Relaxed crystal structures

K3ScSi2O7 (P63/mmc), relaxed in r2SCAN:
{"group": "P6_3/mmc", "cell": {"a": 5.617, "c": 13.712}, "sites": [["K", "4f", "1/3", "2/3", 0.5915], ["K", "2b", 0, 0, 0.25], ["Sc", "2a", 0, 0, 0], ["Si", "4f", "1/3", "2/3", 0.1292], ["O", "12k", 0.175, 0.35, 0.0922], ["O", "2c", "1/3", "2/3", 0.25]]}

KNa3Mg4(BO3)4 (R3), relaxed in r2SCAN:
{"group": "R3", "cell": {"a": 9.311, "c": 11.374}, "sites": [["K", "3a", 0, 0, 0.118], ["Na", "9b", 0.0965, 0.6865, 0.2932], ["Mg", "3a", 0, 0, 0.8391], ["Mg", "9b", 0.6031, 0.7062, 0.0495], ["B", "3a", 0, 0, 0.43], ["B", "9b", 0.8773, 0.2575, 0.1865], ["O", "9b", 0.0222, 0.8644, 0.4258], ["O", "9b", 0.7629, 0.207, 0.2759], ["O", "9b", 0.4623, 0.1534, 0.0808], ["O", "9b", 0.7303, 0.7593, 0.206]]}

K3LiCa4(BO3)4 (R3), relaxed in r2SCAN:
{"group": "R3", "cell": {"a": 10.065, "c": 11.846}, "sites": [["Ca", "3a", 0, 0, 0.085], ["K", "9b", 0.078, 0.666, 0.3146], ["Li", "3a", 0, 0, 0.8301], ["Ca", "9b", 0.6033, 0.7029, 0.0597], ["B", "3a", 0, 0, 0.4528], ["B", "9b", 0.8562, 0.2507, 0.1937], ["O", "9b", 0.018, 0.8724, 0.4498], ["O", "9b", 0.7689, 0.2304, 0.289], ["O", "9b", 0.4781, 0.152, 0.1002], ["O", "9b", 0.7989, 0.7641, 0.1958]]}

KNaAl2O(BO3)2 (C2), relaxed in r2SCAN:
{"group": "C2", "cell": {"a": 4.854, "b": 8.391, "c": 8.383, "beta": 90.5}, "sites": [["K", "2a", 0, 0, 0], ["Na", "2b", 0, 0.9831, 0.5], ["Al", "4c", 0.0283, 0.3469, 0.6986], ["B", "4c", 0.0404, 0.6662, 0.761], ["O", "2b", 0, 0.3984, 0.5], ["O", "4c", 0.0619, 0.52, 0.1964], ["O", "4c", 0.1265, 0.7963, 0.2617], ["O", "4c", 0.179, 0.1832, 0.2547]]}

KNaCa2(BO3)2 (P-6), relaxed in r2SCAN:
{"group": "P-6", "cell": {"a": 5.388, "c": 6.253}, "sites": [["Ca", "2g", 0, 0, 0.2507], ["B", "1c", "1/3", "2/3", 0], ["K", "1e", "2/3", "1/3", 0], ["O", "3j", 0.181, 0.8105, 0], ["B", "1f", "2/3", "1/3", 0.5], ["Na", "1d", "1/3", "2/3", 0.5], ["O", "3k", 0.8663, 0.2425, 0.5]]}

KNaAl2Si2O8 (P1), relaxed in r2SCAN:
{"group": "P1", "cell": {"a": 5.119, "b": 5.052, "c": 8.494, "alpha": 91.2, "beta": 86.72, "gamma": 119.93}, "sites": [["Na", "1a", 0.98, 0.97, 0.245], ["K", "1a", 0.0221, 0.0488, 0.7487], ["Al", "1a", 0.317, 0.7004, 0.0552], ["Si", "1a", 0.3529, 0.6817, 0.4323], ["Al", "1a", 0.6863, 0.3483, 0.5492], ["Si", "1a", 0.6517, 0.3689, 0.9361], ["O", "1a", 0.5953, 0.0261, 0.9562], ["O", "1a", 0.9533, 0.6238, 0.0187], ["O", "1a", 0.3592, 0.3837, 0.0118], ["O", "1a", 0.4065, 0.9637, 0.5461], ["O", "1a", 0.0297, 0.3788, 0.4783], ["O", "1a", 0.6216, 0.5999, 0.4418], ["O", "1a", 0.3602, 0.7932, 0.2539], ["O", "1a", 0.6934, 0.4458, 0.7483]]}
